Relaxed structures: amorphous Sb22Si19Ge12Se47

A learned potential made each cell by melting and quenching, and DFT then relaxed it at 0 K.

A cell of the glass, with its volume free (12 Ge, 22 Sb, 47 Se and 19 Si atoms), relaxed in r2SCAN+rVV10:
100
Lattice="14.3505 0 0 0 14.3505 0 0 0 14.3505" pbc="T T T"
Se 13.591 8.139 0.154
Se 4.446 9.426 0.245
Si 7.904 2.331 0.402
Si 9.188 9.615 0.5
Se 1.183 11.215 0.545
Se 4.109 13.353 0.982
Sb 13.717 1.757 1.137
Se 8.065 5.614 1.281
Si 11.966 9.293 1.277
Ge 5.939 6.795 1.387
Se 7.559 10.893 1.522
Ge 1.996 2.095 1.591
Se 5.899 2.499 1.555
Ge 3.319 11.226 1.636
Si 0.469 9.374 1.67
Se 10.163 8.034 1.809
Sb 13.767 4.663 1.903
Sb 9.989 2.675 2.103
Sb 2.293 4.581 2.563
Se 2.102 8.213 2.665
Se 7.607 14.024 2.787
Ge 5.87 8.911 2.912
Sb 2.992 0.099 3.097
Se 11.008 0.494 3.12
Se 13.122 9.931 3.118
Sb 0.313 13.312 3.247
Si 6.916 1.75 3.476
Se 4.95 6.292 3.797
Ge 3.395 10.003 3.876
Se 12.853 3.458 4.038
Se 8.543 3.15 4.187
Si 9.337 13.807 4.301
Se 10.505 11.805 4.488
Se 7.842 8.823 4.62
Se 5.667 11.969 4.814
Se 2.194 3.562 4.987
Se 5.38 1.743 5.16
Se 14.336 6.72 5.172
Sb 1.864 11.817 5.33
Sb 6.978 6.465 5.43
Sb 13.522 0.458 5.547
Si 12.752 5.139 5.533
Se 10.625 5.979 5.544
Si 1.676 5.462 6.11
Ge 7.543 10.868 6.107
Ge 12.324 12.419 6.06
Ge 6.096 13.974 6.055
Sb 3.099 7.653 6.444
Se 8.499 14.276 6.41
Sb 14.056 10.416 6.686
Se 10.696 9.224 6.968
Si 10.729 7.064 7.571
Sb 0.879 13.839 7.706
Si 12.991 4.605 7.779
Sb 5.518 7.164 7.818
Ge 5.916 9.863 7.786
Sb 3.553 11.108 8.052
Ge 4.666 13.528 8.064
Se 0.976 4.341 8.163
Se 11.101 12.784 8.176
Se 11.728 2.783 8.267
Se 1.829 7.985 8.743
Se 8.848 6.616 8.837
Se 12.585 6.563 8.821
Sb 2.944 1.088 8.897
Ge 0.115 11.323 9.299
Sb 10.676 10.372 9.374
Se 6.403 13.873 9.732
Si 1.872 5.99 9.806
Sb 13.158 13.646 9.808
Se 7.186 9.928 9.912
Se 8.964 1.636 10.002
Si 10.564 3.251 10.215
Se 3.799 4.896 10.209
Se 12.883 9.777 10.465
Ge 2.398 11.057 10.53
Si 9.611 5.386 10.634
Si 7.103 12.004 10.795
Sb 2.975 13.698 11.249
Se 13.912 2.847 11.456
Sb 4.807 6.979 11.515
Se 9.262 12.522 11.498
Se 0.597 6.236 11.626
Se 7.612 4.901 11.706
Si 9.141 0.441 11.963
Se 10.951 6.632 11.977
Si 11.749 2.843 12.182
Se 0.569 13.813 12.287
Se 5.696 11.996 12.605
Sb 2.414 7.682 12.937
Se 11.079 0.849 13.142
Se 7.938 8.826 13.085
Si 0.544 1.623 13.154
Se 7.357 0.594 13.374
Se 2.681 2.268 13.605
Si 8.486 4.368 13.759
Sb 11.094 4.803 13.831
Si 6.413 10.319 13.929
Sb 4.214 5.557 13.961
Se 10.992 10.891 14.305

A cell of the glass, with its volume free (12 Ge, 22 Sb, 47 Se and 19 Si atoms), relaxed in r2SCAN+rVV10:
100
Lattice="14.3292 0 0 0 14.3292 0 0 0 14.3292" pbc="T T T"
Sb 2.465 10.93 0.049
Se 11.261 9.651 0.104
Se 2.068 4.889 0.559
Se 7.944 8.19 0.635
Se 13.955 12.33 0.583
Si 9.853 11.435 0.723
Se 10.548 13.583 0.845
Se 0.784 1.513 0.904
Se 6.418 3.626 1.04
Si 0.145 3.723 0.988
Si 8.473 4.515 1.008
Se 3.944 13.249 1.36
Sb 4.825 7.04 1.556
Si 11.734 4.579 1.652
Se 10.023 3.086 1.916
Se 11.144 6.717 2.051
Si 2.319 6.496 2.156
Ge 8.717 6.571 2.291
Ge 6.253 12.598 2.379
Se 0.626 8.02 2.472
Sb 2.013 10.179 2.909
Se 13.492 3.971 3.035
Se 9.546 11.059 2.983
Ge 5.833 4.816 3.103
Si 10.652 13.086 3.122
Ge 4.322 8.893 3.409
Se 6.068 10.485 3.575
Se 12.878 12.99 3.581
Sb 3.797 3.138 3.871
Se 9.71 0.369 4.347
Se 6.174 0.091 4.516
Sb 2.567 5.56 4.545
Sb 8.344 8.073 4.599
Sb 7.439 3.997 5.127
Se 2.636 13.956 5.236
Sb 11.029 7.207 5.278
Sb 0.534 1.433 5.379
Ge 4.326 7.412 5.43
Ge 9.879 4.858 5.896
Ge 8.186 13.383 5.86
Ge 13.175 13.692 5.857
Ge 6.626 6.45 5.957
Se 11.469 3.057 6.139
Se 11.264 10.71 6.098
Si 4.655 0.495 6.167
Sb 0.457 8.338 6.33
Sb 0.274 5.465 6.437
Se 3.766 10.776 6.424
Sb 4.623 3.017 6.641
Se 0.129 11.705 6.617
Si 2.255 12.364 6.929
Se 8.301 0.999 7.509
Sb 8.785 9.945 7.525
Sb 3.071 8.458 7.639
Sb 11.387 0.089 7.757
Ge 0.247 2.123 7.912
Sb 10.66 7.794 8.042
Ge 12.775 3.967 8.069
Si 4.811 13.886 8.312
Se 1.941 5.486 8.434
Sb 9.345 5.262 8.543
Sb 11.002 11.583 8.502
Sb 6.611 6.102 8.614
Se 6.427 12.298 8.585
Sb 13.346 9.205 8.749
Sb 2.612 2.983 8.768
Se 2.705 13.368 8.948
Si 7.407 14.257 9.285
Sb 13.827 14.309 9.315
Ge 7.328 8.551 9.531
Se 5.543 1.179 9.768
Se 1.412 10.253 10.034
Se 11.68 3.307 10.259
Se 5.338 9.588 10.497
Se 13.49 7.342 10.602
Si 13.211 1.842 11.007
Se 8.843 13.867 11.037
Si 0.976 8.501 11.308
Se 8.939 8.248 11.357
Se 2.654 6.972 11.636
Se 0.781 3.071 11.721
Se 12.723 11.732 11.67
Si 4.586 8.142 12.063
Se 5.215 12.742 12.178
Se 1.517 13.777 12.207
Se 5.861 6.26 12.39
Si 7.396 13.194 12.733
Se 12.292 0.874 12.883
Si 13.681 13.409 12.887
Si 7.962 7.009 12.98
Si 1.718 1.52 13.136
Se 3.96 1.947 13.213
Se 9.158 5.062 13.203
Se 0.449 8.993 13.564
Si 13.105 10.633 13.617
Se 7.99 11.203 13.713
Si 4.915 14.284 13.855
Se 12.792 4.441 13.957
Se 4.555 9.308 14.074
Se 7.096 0.576 14.222

A cell of the glass, with its volume free (12 Ge, 22 Sb, 47 Se and 19 Si atoms), relaxed in r2SCAN+rVV10:
100
Lattice="14.4853 0 0 0 14.4853 0 0 0 14.4853" pbc="T T T"
Se 2.377 8.652 0.194
Se 6.076 7.428 0.604
Se 7.746 10.697 0.637
Se 3.464 2.244 0.686
Se 5.136 13.248 0.726
Sb 0.509 0.452 0.845
Si 1.596 6.553 0.818
Sb 13.536 10.578 0.834
Si 12.178 5.973 0.869
Ge 9.261 3.275 1.17
Se 10.541 7.611 1.306
Se 8.75 14.147 1.318
Sb 1.367 12.214 1.385
Ge 11.796 12.524 1.406
Se 11.641 3.911 1.533
Si 4.074 8.03 1.576
Si 7.128 12.633 1.74
Si 4.582 0.656 1.921
Se 14.129 6.487 2.035
Si 6.803 9.086 1.988
Sb 12.455 0.473 2.181
Se 3.118 6.193 2.547
Se 6.412 1.809 2.658
Se 8.08 5.056 2.78
Se 4.816 9.781 2.881
Si 9.509 6.848 3.176
Si 1.259 1.031 3.274
Sb 10.52 11.188 3.383
Sb 13.111 9.952 3.641
Se 3.356 0.041 3.746
Se 1.364 3.293 3.664
Se 8.022 8.461 3.857
Se 6.912 12.492 3.988
Sb 0.598 11.993 4.164
Sb 8.594 0.017 4.438
Se 11.184 6.61 4.71
Sb 13.809 14.457 4.697
Ge 8.071 3.747 4.898
Se 10.327 2.871 5.026
Sb 2.538 8.988 5.016
Sb 5.757 2.274 5.144
Sb 10.747 12.98 5.639
Sb 4.563 5.601 5.97
Si 10.535 4.894 6.099
Sb 0.701 3.177 6.191
Sb 0.43 7.511 6.253
Se 7.119 0.582 6.536
Se 2.494 1.3 6.635
Se 8.382 5.182 6.799
Si 4.147 8.016 6.787
Se 5.993 9.454 6.782
Sb 2.369 11.175 6.925
Ge 2.041 5.41 6.976
Se 8.84 11.962 7.193
Se 12.221 4.746 7.613
Ge 7.961 8.103 7.845
Se 11.431 8.489 8.12
Sb 4.932 11.268 8.441
Sb 0.828 9.259 8.534
Sb 5.195 4.612 8.597
Si 2.022 0.949 8.816
Se 10.592 0.631 8.948
Ge 3.139 8.011 9.01
Si 9.658 13.039 9.013
Si 11.921 6.475 9.143
Se 1.129 13.329 9.092
Se 0.576 2.523 9.544
Se 6.832 6.512 9.52
Se 11.541 11.71 9.451
Sb 2.653 5.459 9.608
Se 4.121 1.109 9.706
Se 8.236 9.82 9.793
Si 10.56 9.618 9.953
Se 13.975 6.563 10.119
Se 10.107 6.148 10.399
Se 8.271 2.799 10.498
Sb 4.335 9.656 10.692
Se 8.11 13.347 10.661
Si 9.336 0.807 10.89
Ge 6.701 8.309 11.334
Si 0.895 13.113 11.384
Ge 13.345 4.682 11.626
Se 0.085 11.037 11.748
Si 3.231 0.91 11.802
Ge 1.025 1.994 11.893
Ge 10.866 4.443 12.016
Ge 12.198 11.727 11.989
Se 13.896 0.165 12.122
Se 11.261 9.422 12.068
Se 5.184 4.127 12.307
Se 2.935 13.222 12.444
Si 7.302 3.25 12.558
Se 10.455 0.908 12.885
Se 12.262 6.411 13.14
Si 4.669 2.079 13.22
Se 1.932 5.346 13.435
Se 6.778 1.242 13.525
Ge 0.124 3.663 13.557
Se 8.442 4.773 13.792
Sb 10.058 12.929 13.831

A cell of the glass, with its volume free (12 Ge, 22 Sb, 47 Se and 19 Si atoms), relaxed in r2SCAN+rVV10:
100
Lattice="14.3325 0 0 0 14.3325 0 0 0 14.3325" pbc="T T T"
Se 7.972 10.755 0.293
Si 1.766 11.466 0.536
Se 12.087 4.464 0.793
Ge 10.664 7.888 0.767
Se 4.972 8.318 0.769
Se 13.874 12.173 0.776
Si 10.073 5.562 1.172
Sb 11.78 0.71 1.327
Ge 1.65 1.972 1.425
Sb 4.701 4.241 1.534
Sb 4.601 0.015 1.844
Sb 8.184 1.535 2.22
Se 2.904 11.068 2.399
Se 13.758 6.658 2.594
Ge 2.326 3.951 2.787
Ge 5.708 2.192 2.925
Sb 0.869 9.145 2.897
Sb 12.54 2.793 3.141
Sb 10.895 9.371 3.079
Sb 8.065 9.001 3.215
Sb 2.048 0.068 3.293
Se 9.285 5.49 3.308
Se 10.472 13.114 3.37
Sb 6.659 11.751 3.73
Si 1.098 5.77 3.783
Si 8.332 13.781 3.793
Se 2.523 7.546 4.117
Sb 9.762 3.055 4.156
Ge 2.662 2.328 4.613
Se 13.407 0.579 4.733
Sb 11.732 7.283 4.982
Se 14.184 10.607 4.998
Sb 4.788 13.679 5.438
Sb 5.159 2.19 5.514
Se 3.731 10.303 5.637
Se 0.159 5.008 5.79
Ge 7.871 8.491 5.784
Ge 10.818 13.325 5.947
Se 8.481 0.23 6.044
Se 5.922 7.009 6.005
Ge 7.555 10.956 6.193
Sb 2.074 12.229 6.185
Si 1.204 3.056 6.387
Se 9.96 11.028 6.443
Sb 13.759 8.607 6.629
Si 13.724 1.583 6.728
Se 9.274 5.179 6.948
Ge 9.834 7.486 6.852
Se 11.685 2.597 7.163
Ge 6.738 13.211 7.241
Ge 6.892 4.884 7.361
Si 3.441 9.663 7.81
Se 2.853 3.313 7.983
Se 3.029 7.415 8.073
Si 5.338 7.545 8.215
Se 14.202 14.172 8.162
Se 1.918 11.123 8.605
Sb 12.393 10.18 8.662
Se 5.526 9.743 8.789
Sb 5.887 0.884 8.902
Si 11.069 1.783 9.197
Sb 9.892 8.808 9.157
Se 10.806 13.825 9.161
Se 6.651 6.275 9.465
Se 9.173 2.944 9.728
Si 2.157 3.503 10.144
Se 8.032 11.76 10.226
Si 14.142 0.709 10.303
Si 7.863 1.233 10.543
Se 4.582 13.659 10.481
Se 12.728 2.459 10.627
Se 13.813 9.095 10.596
Se 0.762 5.23 10.672
Se 10.739 6.925 10.758
Si 9.179 13.659 10.765
Se 1.808 1.434 11.087
Se 4.068 4.142 11.213
Se 3.656 7.842 11.477
Se 13.564 13.196 11.549
Ge 6.309 12.572 11.69
Si 2.654 5.828 11.832
Si 12.037 8.45 11.852
Se 10.834 10.375 12.297
Se 7.656 8.07 12.44
Se 4.884 10.849 12.541
Se 7.068 1.891 12.576
Se 9.897 13.642 12.94
Si 9.329 9.206 13.543
Se 2.471 13.224 13.526
Si 6.322 9.486 13.636
Si 0.232 13.688 13.556
Sb 10.69 2.723 13.671
Si 3.172 8.067 13.704
Se 1.4 9.532 13.723
Se 12.732 7.619 13.841
Sb 7.43 13.919 13.798
Se 14.034 1.551 14.143
Se 2.127 6.037 14.051
Sb 3.803 2.012 14.178
Se 8.674 4.313 14.206

A cell of the glass, with its volume free (12 Ge, 22 Sb, 47 Se and 19 Si atoms), relaxed in r2SCAN+rVV10:
100
Lattice="14.5903 0 0 0 14.5903 0 0 0 14.5903" pbc="T T T"
Sb 10.639 7.771 0.485
Se 14.328 13.157 0.477
Se 2.252 1.534 0.768
Se 6.162 2 0.77
Sb 8.232 9.495 0.896
Si 6.793 14.404 0.984
Se 4.71 13.437 1.137
Si 9.604 13.721 1.166
Se 11.019 0.923 1.309
Si 2.044 3.779 1.353
Sb 6.8 7.026 1.416
Sb 13.414 7.384 1.414
Se 1.345 9.862 1.446
Se 10.82 11.774 1.364
Sb 9.246 5.491 1.579
Si 4.283 1.057 1.66
Se 4.046 4.817 1.851
Sb 12.669 4.746 2.181
Se 8.088 13.983 2.842
Ge 0.496 4.237 3.128
Sb 1.609 11.927 3.062
Se 4.175 8.978 3.352
Sb 7.981 10.333 3.644
Ge 6.44 8.207 3.76
Se 4.403 1.615 3.857
Sb 10.494 8.893 3.903
Ge 9.609 6.402 4.028
Sb 13.791 8.037 4.212
Sb 4.246 11.373 4.23
Se 7.217 3.732 4.282
Sb 1.551 6.257 4.584
Sb 2.228 0.452 4.651
Ge 11.564 5.034 4.656
Se 12.527 11.883 4.666
Se 10.842 2.703 4.79
Ge 0.008 10.602 4.828
Sb 14.579 2.332 4.919
Si 7.819 5.652 5.418
Si 8.821 3 5.766
Se 6.104 7.062 5.847
Se 9.27 12.524 6.132
Ge 11.233 11.196 6.536
Se 7.952 1.084 6.626
Se 10.577 8.933 6.562
Sb 12.964 6.253 6.695
Sb 0.704 4.481 6.782
Sb 3.21 10.583 6.882
Se 4.016 3.095 7.046
Ge 3.218 0.839 7.065
Sb 0.57 11.515 7.243
Se 11.802 0.554 7.261
Se 8.75 4.724 7.288
Si 9.705 14.401 7.378
Sb 2.476 7.872 7.472
Se 4.964 13.972 7.882
Sb 14.516 8.927 8.389
Se 1.358 0.534 8.527
Se 5.373 5.623 8.799
Se 11.982 11.465 8.787
Se 11.604 6.127 8.986
Si 4.489 3.58 9.255
Ge 9.193 11.321 9.265
Se 6.957 8.579 9.389
Ge 12.019 13.979 9.444
Sb 3.852 11.115 9.633
Se 9.412 13.945 9.654
Si 4.933 0.456 9.931
Se 6.242 2.321 9.977
Se 0.764 6.134 10.049
Ge 3.061 8.567 10.001
Se 13.426 3.039 10.073
Si 2.676 1.128 10.307
Si 13.248 5.333 10.284
Si 5.148 7.393 10.263
Ge 6.409 11.82 10.446
Se 2.661 3.382 10.613
Sb 1.417 12.389 10.831
Ge 0.74 8.449 11.056
Si 7.711 9.12 11.513
Se 9.697 10.176 11.452
Se 5.564 13.763 11.669
Se 1.84 0.045 12.096
Si 12.468 3.238 12.12
Se 10.378 2.304 12.327
Si 5.65 6.758 12.443
Se 6.068 10.389 12.448
Se 12.47 5.479 12.459
Se 7.905 7.147 12.693
Se 11.457 13.507 12.697
Se 5.289 4.571 12.926
Se 2.3 11.112 12.921
Se 13.158 10.286 13.406
Si 11.598 0.975 13.71
Se 13.617 2.019 13.68
Se 4.032 7.741 13.775
Se 8.22 13.736 13.928
Se 1.537 4.915 14
Si 3.717 5.539 14.287
Si 0.521 11.113 14.324
Si 12.374 12.22 14.326

A cell of the glass, with its volume free (12 Ge, 22 Sb, 47 Se and 19 Si atoms), relaxed in r2SCAN+rVV10:
100
Lattice="14.5328 0 0 0 14.5328 0 0 0 14.5328" pbc="T T T"
Si 6.567 10.225 0.019
Sb 8.844 4.135 0.193
Sb 0.004 13.611 0.604
Ge 13.365 4.402 0.786
Se 2.576 13.162 0.777
Sb 13.327 10.997 1.016
Si 9.655 0.349 1.34
Si 1.022 9.63 1.325
Sb 11.298 7.919 1.401
Se 4.715 3.453 1.499
Ge 6.546 6.995 1.68
Ge 0.547 7.302 1.701
Se 11.346 1.831 1.758
Se 5.771 9.278 1.915
Se 10.483 12.822 1.943
Sb 10.625 5.202 2.168
Se 1.677 1.823 2.342
Ge 0.606 3.973 2.547
Ge 4.63 5.609 2.645
Se 8.2 0.617 3.091
Ge 2.148 5.941 3.095
Ge 8.547 6.726 3.191
Se 9.723 8.799 3.282
Se 1.935 10.073 3.396
Se 12.782 10.943 3.621
Se 13.724 7.376 3.733
Si 9.791 13.717 3.934
Si 14.405 9.537 4.268
Si 0.814 1.564 4.42
Se 13.845 3.263 4.489
Se 4.071 13.224 4.521
Se 0.289 13.862 4.544
Se 5.796 2.735 4.564
Se 11.408 0.528 4.895
Si 5.521 4.966 4.851
Se 8.866 12.001 5.076
Ge 2.053 6.467 5.628
Sb 7.672 6.276 5.664
Si 2.259 14.002 5.702
Sb 9.45 4.021 5.806
Se 2.341 1.702 6.123
Sb 7.603 1.835 6.21
Sb 4.67 9.536 6.375
Se 0.15 9.758 6.51
Si 4.297 12.109 6.495
Se 4.049 5.466 6.575
Si 2.142 8.636 6.773
Se 0.249 5.463 6.931
Si 11.734 14.302 7.036
Se 12.074 12.041 7.11
Si 9.791 12.245 7.144
Se 6.156 13.076 7.46
Se 13.366 1.249 7.628
Se 2.36 12.694 7.563
Se 9.673 14.354 8.091
Sb 10.514 7.226 8.184
Sb 10.64 4.347 8.428
Se 8.892 10.6 8.398
Sb 5.942 2.228 8.515
Sb 6.585 5.034 8.518
Se 5.294 9.711 8.942
Si 6.783 11.431 8.902
Se 2.144 8.373 9.036
Sb 0.63 6.299 9.345
Si 13.931 0.761 9.835
Ge 12.662 7.291 9.812
Se 2.857 3.817 9.996
Se 1.664 0.419 10.155
Se 8.882 7.727 10.156
Se 5.239 6.486 10.265
Sb 8.594 4.5 10.5
Se 12.739 13.564 10.475
Sb 7.715 1.71 10.746
Sb 10.564 1.658 10.687
Se 13.87 2.821 10.958
Se 7.089 12.408 10.966
Se 12.344 9.266 11.173
Si 1.603 2.393 11.276
Si 4.265 4.895 11.445
Se 3.366 12.154 11.581
Ge 10.461 8.019 11.968
Sb 11.962 5.852 12.093
Si 5.427 11.552 12.291
Se 5.533 3.306 12.504
Se 5.708 9.298 12.609
Ge 10.619 3.607 12.73
Sb 11.062 14.249 12.71
Se 0.086 12.197 12.891
Se 3.295 5.886 13.311
Se 2.081 2.276 13.529
Si 2.221 11.777 13.54
Sb 14.387 6.245 13.737
Sb 7.4 6.448 13.712
Se 8.7 0.51 13.881
Sb 12.521 2.07 13.99
Si 3.822 3.759 13.98
Ge 9.361 8.234 14.135
Se 2.513 9.579 14.147
Se 8.785 10.532 14.33
Se 5.779 12.37 14.397
